Relaxed structures: P63/mmc SrAgP(10-10) on F-43m SiGe(110)

3 cells of SrAgP(10-10) on 5 of SiGe(110), with [1-21-3] along [1-11]; the film is strained by +2.5% and −3.0% in the plane and +0.4% along its normal. The learned potential PET-MAD placed the film on the substrate, for up to three pairs of terminations. DFT then relaxed up to 6 Å on each side of the interface, with the rest of the substrate held and the rest of the film rigid, and the same atoms of each slab alone.

The strained slab of P63/mmc SrAgP(10-10) alone (36 Ag, 36 P and 36 Sr atoms), relaxed in r2SCAN+rVV10:
108
Lattice="-7.8213 5.5305 0 -3.9106 -11.061 0 0 0 38.4" pbc="T T F"
Ag -6.806 -5.987 7.405
Ag -2.896 -4.143 7.404
Ag -6.806 3.23 7.404
P -8.758 -6.916 8.419
P -4.846 -5.076 8.418
P -8.758 2.302 8.418
Sr -5.864 -7.859 9.716
Sr -7.753 -4.124 9.72
Sr -3.842 -2.28 9.719
Sr -9.775 -0.485 9.716
Sr -5.864 1.359 9.716
Sr -7.752 5.094 9.719
P -10.717 -3.227 10.838
P -6.807 -1.384 10.837
P -2.897 0.46 10.837
Ag -8.764 -6.912 10.938
Ag -4.853 -5.068 10.937
Ag -8.764 2.306 10.937
Ag -4.853 -9.677 12.201
P -6.808 -5.99 12.216
P -2.897 -4.147 12.216
Ag -8.763 -2.303 12.202
Ag -4.853 -0.46 12.201
P -6.808 3.227 12.216
Sr -3.875 -6.911 13.469
Sr -9.742 -5.068 13.469
Sr -5.832 -3.225 13.469
Sr -1.921 -1.381 13.469
Sr -7.786 0.463 13.469
Sr -3.875 2.306 13.469
P -4.852 -9.678 14.732
Ag -6.81 -5.989 14.745
Ag -2.899 -4.146 14.745
P -8.762 -2.304 14.732
P -4.852 -0.461 14.732
Ag -6.81 3.228 14.745
P -8.764 -6.911 16.027
P -4.853 -5.068 16.027
Ag -10.719 -3.223 16.015
Ag -6.809 -1.38 16.015
Ag -2.898 0.464 16.015
P -8.764 2.306 16.027
Sr -5.83 -7.833 17.29
Sr -7.787 -4.147 17.291
Sr -3.877 -2.303 17.291
Sr -9.741 -0.459 17.29
Sr -5.83 1.385 17.29
Sr -7.787 5.071 17.291
Ag -8.765 -6.911 18.567
Ag -4.854 -5.067 18.567
P -10.718 -3.226 18.553
P -6.807 -1.382 18.553
P -2.896 0.461 18.553
Ag -8.765 2.307 18.567
Ag -4.853 -9.676 19.836
P -6.809 -5.989 19.848
P -2.898 -4.146 19.848
Ag -8.764 -2.302 19.836
Ag -4.853 -0.458 19.836
P -6.809 3.228 19.848
Sr -3.875 -6.911 21.111
Sr -9.742 -5.068 21.112
Sr -5.832 -3.225 21.112
Sr -1.921 -1.381 21.112
Sr -7.786 0.463 21.111
Sr -3.875 2.306 21.111
P -4.852 -9.678 22.375
Ag -6.81 -5.989 22.388
Ag -2.899 -4.146 22.388
P -8.762 -2.304 22.375
P -4.852 -0.461 22.375
Ag -6.81 3.228 22.388
P -8.764 -6.911 23.669
P -4.853 -5.068 23.669
Ag -10.719 -3.223 23.657
Ag -6.809 -1.38 23.657
Ag -2.898 0.464 23.657
P -8.764 2.306 23.669
Sr -5.83 -7.833 24.933
Sr -7.787 -4.147 24.933
Sr -3.877 -2.303 24.933
Sr -9.741 -0.459 24.933
Sr -5.83 1.385 24.933
Sr -7.787 5.071 24.933
Ag -8.762 -6.912 26.209
Ag -4.851 -5.068 26.209
P -10.72 -3.223 26.188
P -6.809 -1.38 26.188
P -2.899 0.464 26.188
Ag -8.762 2.306 26.209
Ag -4.856 -9.674 27.457
Ag -8.767 -2.3 27.457
Ag -4.856 -0.457 27.457
P -6.806 -5.991 27.582
P -2.896 -4.147 27.582
P -6.806 3.227 27.582
Sr -3.841 -6.889 28.68
Sr -9.774 -5.091 28.677
Sr -5.863 -3.248 28.677
Sr -1.952 -1.404 28.677
Sr -7.752 0.485 28.68
Sr -3.841 2.328 28.68
P -4.842 -9.688 29.983
P -8.753 -2.314 29.983
P -4.842 -0.47 29.983
Ag -10.715 -3.226 31.003
Ag -6.804 -1.382 31.003
Ag -2.893 0.461 31.003
